Relaxed surfaces of AgIn3Sb2Te2 (P-4m2)

Miller indices refer to the conventional cell with roughly a = 4.7 Å, c = 13.0 Å. A slab's termination, or an adsorbate's site, needn't be the most stable one. Unless it was free, the lattice is the bulk crystal's, which may come from another functional.

A (114) slab (5 Ag, 15 In, 10 Sb and 10 Te atoms), relaxed in r2SCAN+rVV10:
40
Lattice="6.3932 0 0 0 18.1438 0 0 0 23.5443" pbc="T T F"
Te 4.639 13.583 6.697
Sb 5.011 4.618 6.769
Sb 4.884 9.191 6.858
Te 4.967 0.01 7.075
In 3.663 2.386 7.704
In 3.583 6.867 7.656
In 3.423 11.396 7.766
Ag 3.696 15.841 7.842
Ag 5.8 13.726 9.162
In 6.257 4.601 9.334
In 6.214 9.172 9.359
Te 1.473 15.711 9.417
Sb 1.528 2.308 9.485
Sb 1.486 6.89 9.487
In 0.003 18.083 9.501
Te 1.309 11.571 9.555
Sb 4.748 4.632 11.75
Te 4.703 13.581 11.747
In 3.067 15.863 11.735
In 3.164 2.314 11.772
In 3.067 6.908 11.809
Te 4.703 9.19 11.797
Ag 2.983 11.386 11.772
Sb 4.748 18.139 11.794
In 0.003 4.689 14.044
Te 1.309 11.2 13.989
Sb 1.528 2.319 14.059
Te 1.473 7.06 14.127
Sb 1.486 15.881 14.057
In 6.257 0.027 14.21
In 6.214 13.599 14.185
Ag 5.8 9.045 14.382
Ag 3.696 6.931 15.702
In 3.663 2.241 15.841
In 3.423 11.375 15.778
In 3.583 15.904 15.888
Te 4.967 4.617 16.469
Sb 4.884 13.58 16.687
Sb 5.011 0.009 16.776
Te 4.639 9.188 16.847

A (114) slab (8 Ag, 24 In, 16 Sb and 16 Te atoms), relaxed in r2SCAN+rVV10 with the first 18 atoms held:
64
Lattice="6.3932 0 0 0 18.1438 0 0 0 30.3481" pbc="T T F"
Te 4.795 9.154 11.808
In 0 0.061 14.04
Sb 1.598 2.338 14.049
Ag 0 9.133 14.04
Te 1.598 11.364 14.004
In 0 13.657 14.028
Sb 1.598 15.928 14.031
In 0 4.609 14.052
Te 1.598 6.901 14.076
Sb 4.795 0.085 16.317
In 3.197 2.356 16.32
Te 4.795 4.649 16.344
Ag 3.197 6.88 16.308
Te 4.795 9.112 16.272
In 3.197 11.404 16.296
Sb 4.795 13.675 16.299
In 3.197 15.952 16.308
Te 1.598 6.859 18.54
Sb 5.092 4.614 6.718
Te 4.701 13.561 6.652
Sb 4.97 9.184 6.843
Te 5.069 18.142 6.993
In 3.668 6.856 7.626
In 3.768 2.368 7.662
In 3.501 11.38 7.757
Ag 3.801 15.837 7.8
Ag 5.92 13.761 9.08
In 6.375 4.582 9.266
In 6.274 9.153 9.358
Te 1.59 15.718 9.401
In 0.101 18.082 9.418
Sb 1.64 2.295 9.455
Sb 1.575 6.89 9.463
Te 1.376 11.557 9.541
Sb 4.827 0.016 11.695
Sb 4.87 4.601 11.681
Ag 3.134 11.365 11.668
Te 4.822 13.583 11.663
In 3.191 15.87 11.726
In 3.238 2.333 11.775
In 3.19 6.843 11.762
In 6.387 0.143 18.622
In 6.387 9.17 18.586
In 0.042 13.68 18.573
Te 1.625 2.43 18.685
Ag 6.331 4.648 18.68
Sb 1.674 11.412 18.667
Sb 1.63 15.997 18.653
Te 4.573 4.456 20.807
Te 4.787 0.295 20.947
Sb 4.772 9.123 20.885
Sb 4.837 13.718 20.893
In 3.298 16.075 20.93
In 3.078 6.86 20.99
In 3.178 11.431 21.082
Ag 2.723 2.252 21.269
Ag 0.604 0.176 22.548
In 0.304 4.633 22.591
In 0.471 9.157 22.722
In 0.571 13.645 22.686
Te 1.872 16.015 23.355
Sb 1.774 6.829 23.505
Sb 1.896 11.399 23.63
Te 1.504 2.452 23.696
